Relaxed surfaces of Ag2AlBO4 (I-4)

Miller indices refer to the conventional cell with roughly a = 4.9 Å, c = 7.5 Å. A slab's termination, or an adsorbate's site, needn't be the most stable one. Unless it was free, the lattice is the bulk crystal's, which may come from another functional.

A (101) slab (12 Ag, 6 Al, 6 B and 24 O atoms), relaxed in r2SCAN with the first 16 atoms held:
48
Lattice="5.0487 0 0 -0.4145 8.4919 0 0 0 25.5465" pbc="T T F"
Ag 2.732 1.264 11.253
Ag 0 5.51 11.253
O 2.368 3.589 11.612
O -0.364 7.835 11.612
Ag 0.207 2.642 12.267
Ag 2.524 6.888 12.267
Al 2.732 4.02 13.28
Al 0 8.266 13.28
O 2.059 0.399 13.366
O 4.376 4.645 13.366
O 4.348 1.011 13.851
O 1.616 5.257 13.851
B 2.939 1.151 14.293
O 2.567 2.588 14.291
B 0.207 5.397 14.293
O -0.165 6.833 14.291
Ag 0.727 0.093 7.346
Ag 2.186 4.618 7.381
O 4.921 2.085 7.555
O 1.612 6.748 7.61
Ag 2.763 1.833 7.727
Ag 4.768 5.651 8.379
Al 0.046 2.674 9.204
Al 2.268 7.088 9.234
O 1.665 3.382 9.295
O 3.916 7.708 9.3
O 3.951 3.968 9.713
O 1.171 8.3 9.851
B 2.536 4.136 10.235
O 2.199 5.581 10.214
O 4.872 1.357 10.333
B -0.23 8.412 10.263
Ag 0.354 2.566 15.211
Ag 2.673 6.82 15.213
O 0.053 4.843 15.649
O 2.785 0.602 15.653
Ag 2.95 3.773 16.391
Ag 0.219 8.026 16.388
Al 3.055 0.914 17.39
Al 0.324 5.16 17.385
O 4.749 1.339 17.573
O 2.019 5.585 17.564
O 1.918 2.151 17.871
B 0.559 2.379 17.893
O 4.236 6.398 17.864
B 2.877 6.625 17.889
O 0.035 3.613 18.106
O 2.352 7.857 18.109

A (100) slab (10 Ag, 5 Al, 5 B and 20 O atoms), relaxed in r2SCAN:
40
Lattice="4.837 0 0 0 7.4273 0 0 0 26.7465" pbc="T T F"
Ag 2.465 2.25 7.38
O 0.269 2.373 7.408
O 3.353 4.564 8.086
Ag 4.401 0.516 8.391
Al 4.79 3.646 8.559
B 2.483 5.301 8.826
O 1.17 4.903 8.978
O 2.93 6.464 9.479
O 4.299 2.85 10.047
O 1.026 1 10.351
Al 2.368 0.03 10.886
B 0.005 1.841 10.973
Ag 2.378 3.528 11.001
Ag 4.826 5.56 11.025
O 3.735 0.97 11.468
O 0.594 2.608 12.117
O 1.902 6.411 12.249
O 3.514 4.72 12.838
Ag 2.419 1.722 13.373
Al 0 3.685 13.373
B 2.419 5.566 13.373
Ag 0 7.409 13.373
O 1.323 4.72 13.909
O 2.935 6.411 14.497
O 4.243 2.608 14.629
O 1.102 0.97 15.278
Ag 2.459 3.528 15.745
Ag 0.011 5.56 15.721
B 4.832 1.841 15.774
Al 2.469 0.03 15.861
O 3.811 1 16.395
O 0.538 2.85 16.7
O 1.907 6.464 17.268
O 3.667 4.903 17.769
B 2.354 5.301 17.92
Al 0.047 3.646 18.187
Ag 0.436 0.516 18.356
O 1.484 4.564 18.661
O 4.568 2.373 19.339
Ag 2.372 2.25 19.366

A (123) slab (14 Ag, 7 Al, 7 B and 28 O atoms), relaxed in r2SCAN with the first 22 atoms held:
56
Lattice="5.0487 0 0 -2.3171 10.5648 0 0 0 26.661" pbc="T T F"
O -0.787 7.209 11.16
O -1.539 9.997 11.316
Ag 3.146 5.119 11.391
Ag 0.622 3.458 11.798
O 0.994 5.861 12.087
Al 3.146 1.797 12.205
B 0.622 0.136 12.613
O 1.502 1.331 12.63
O 4.261 0.566 12.789
O 3.51 3.353 12.945
Ag 0.829 9.04 13.02
Ag 3.353 7.379 13.427
O -1.323 9.782 13.716
Al 0.829 5.718 13.834
B 3.353 4.057 14.242
O -0.815 5.252 14.259
O 1.944 4.487 14.418
Ag 0.829 2.396 14.649
O 1.193 7.274 14.574
Ag 3.353 0.735 15.056
O 3.726 3.138 15.345
Al -1.488 9.639 15.463
Ag 1.891 6.19 6.895
O 0.028 5.236 7.201
Ag -0.897 6.983 7.899
Ag 1.218 8.465 8.484
Al 0.265 4.574 8.838
O -1.632 8.674 8.804
O 1.418 3.219 9.225
O 3.684 4.017 9.219
B 2.765 3.105 9.622
O 0.752 5.983 9.732
Ag 0.573 1.151 9.929
O 3.143 2.058 10.444
Al 3.184 8.449 10.568
O 1.515 7.951 10.919
B 0.627 6.765 10.953
O 1.896 9.254 15.841
B 1.023 8.049 15.86
O -0.37 8.438 16.028
Ag 3.515 6.455 16.16
O 1.283 0.584 16.299
Ag 1.059 4.804 16.746
O 1.433 7.131 16.935
B 0.939 1.62 17.14
Al 3.524 3.017 17.112
O 1.868 2.559 17.489
O 4.664 1.721 17.565
O 4.019 4.49 17.901
Ag 1.704 10.325 18.346
B 3.659 5.583 18.707
Al 1.221 7.04 18.69
O -0.418 6.489 19.047
O 2.365 5.763 19.059
O 1.399 8.6 19.441
Ag -1.272 8.678 19.355

A (213) slab (14 Ag, 7 Al, 7 B and 28 O atoms), relaxed in r2SCAN with the first 23 atoms held:
56
Lattice="5.0487 0 0 2.3171 10.5648 0 0 0 27.0329" pbc="T T F"
Ag 5.256 4.384 11.426
O 4.376 6.655 11.673
O 4.884 9.031 11.688
Al 2.732 6.045 11.834
O 6.665 7.407 11.886
O 5.099 1.086 12.087
B 5.256 7.706 12.241
Ag 2.732 9.367 12.648
Ag 2.939 0.463 13.055
O 2.059 2.734 13.302
O 2.567 5.11 13.317
Al 5.463 2.124 13.463
O 4.348 3.486 13.515
O 5.099 7.73 13.716
B 2.939 3.785 13.87
Ag 5.463 5.446 14.277
Ag 2.939 7.107 14.684
O 5.298 1.189 14.946
O 2.059 9.378 14.931
Al 5.463 8.768 15.092
O 4.348 10.129 15.144
O 2.782 3.809 15.345
B 2.939 10.428 15.499
O 5.038 2.008 7.317
Ag 2.857 1.808 7.411
Ag 0.81 0.076 7.856
O 1.84 3.829 8.447
Al 5.232 3.201 8.57
O 4.088 4.622 8.731
O 4.406 9.004 8.828
Ag 4.609 6.846 8.999
B 2.763 4.524 9.17
Ag 2.406 8.387 9.893
O 4.313 0.065 10.022
O 4.902 2.448 10.136
Al 4.996 9.986 10.184
O 1.577 0.783 10.274
O 2.379 5.125 10.36
B 5.235 1.07 10.619
Ag 2.772 2.581 11.076
Ag 3.11 1.496 15.861
O 5.174 7.652 16.487
Ag 5.667 2.952 16.592
B 5.643 6.361 16.738
Al 3.064 4.728 16.82
O 4.739 5.324 16.845
O 1.953 6.125 16.811
O 2.77 10.493 16.909
O 2.745 3.525 18.035
Ag 3.626 8.446 18.014
Al 0.627 0.643 18.487
O 4.533 2.011 18.532
B 3.184 2.281 18.452
O 2.268 1.289 18.722
O 2.766 9.807 19.526
Ag 5.607 9.787 19.5
